Relaxed surfaces of NbMo2Au2 (I4/mmm)

Miller indices refer to the conventional cell with roughly a = 3.2 Å, c = 16.0 Å. A slab's termination, or an adsorbate's site, needn't be the most stable one. Unless it was free, the lattice is the bulk crystal's, which may come from another functional.

A (001) slab (8 Au, 8 Mo and 4 Nb atoms), relaxed in r2SCAN+rVV10:
20
Lattice="4.6879 0 0 0 4.6879 0 0 0 28.2468" pbc="T T F"
Au 2.682 2.336 7.414
Au 4.313 4.68 7.414
Mo 0.33 2.336 8.931
Mo 1.977 4.68 8.931
Nb 2.442 2.336 10.38
Nb 4.553 4.68 10.38
Mo 0.263 2.336 11.819
Mo 2.044 4.68 11.819
Au 2.616 2.336 13.357
Au 4.38 4.68 13.357
Au 0.272 2.336 14.905
Au 2.036 4.68 14.905
Mo 2.607 2.336 16.443
Mo 4.388 4.68 16.443
Nb 0.098 2.336 17.882
Nb 2.209 4.68 17.882
Mo 2.674 2.336 19.332
Mo 4.321 4.68 19.332
Au 0.338 2.336 20.848
Au 1.97 4.68 20.848
